Computed properties of BeZnCd2Se4 (P-42m)

This crystal was derived from BeZn3Se4 (P-43m; itself a constructed crystal) by replacing 66.7% of the Zn by Cd in an ordered pattern.

Our DFT code relaxed the cell in r2SCAN, with our DFT code's soft PAW datasets, plane waves to 500 eV, Gaussian smearing of 0.02 eV. That geometry also served for the hybrid HSE06 (VASP). A copy was also relaxed with PBEsol (our DFT code) and the machine-learned potential PET-OMAD-S+D3(BJ).

Computing times, on virtual CPUs of a shared AMD EPYC server
Method | k-points | One run
r2SCAN (our DFT code) | 5×5×5 | 63 s on 1 CPU
PBEsol (our DFT code) | 5×5×5 | 29 s on 1 CPU
r2SCAN+D4 (our DFT code) | 5×5×5 | 27 s on 1 CPU
MN15-L (VASP) | 5×5×5 | not given
HSE06 (VASP) | 3×3×3 | not given
PET-OMAD-S+D3(BJ) | n/a | under 1 s on 1 CPU
One run is the wall time to compute the 8-atom cell from scratch, at fixed geometry with those k-points, plus any analysis of its bands, orbitals and charges, which differs between methods.

data_BeZnCd2Se4
_symmetry_space_group_name_H-M 'P-42m'
_symmetry_Int_Tables_number 111
_cell_length_a 5.708
_cell_length_b 5.708
_cell_length_c 5.892
_cell_angle_alpha 90
_cell_angle_beta 90
_cell_angle_gamma 90
loop_
_atom_site_label
_atom_site_fract_x
_atom_site_fract_y
_atom_site_fract_z
Be1 0 0 0
Cd1 0 0.5 0.5
Zn1 0.5 0.5 0
Se1 0.2358 0.2358 0.2137

Be has 4 Se at 2.28 Å; Zn has 4 Se at 2.48 Å; Cd has 4 Se at 2.63 Å.

Property | r2SCAN | HSE06 | PBEsol | PET-OMAD-S+D3(BJ)
Band gap (eV) | 1.72 | 2.21 | 1.18 | n/a
Formation energy (eV/atom) | −0.783 | n/a | −0.613 | −0.550
Volume per atom (Å³) | 23.99 | n/a | 23.46 | 22.73
Mean static permittivity | 9.7 | n/a | n/a | n/a
Bulk modulus (GPa) | n/a | n/a | 61 | 64
Harmonic-mean electron mass (m_e) | 0.144 | n/a | 0.112 | n/a

In r2SCAN the gap is direct; the valence edge is mainly Se p; the conduction edge is mainly Cd s and Se s.

At 0 K, r2SCAN finds no imaginary vibration at the zone centre.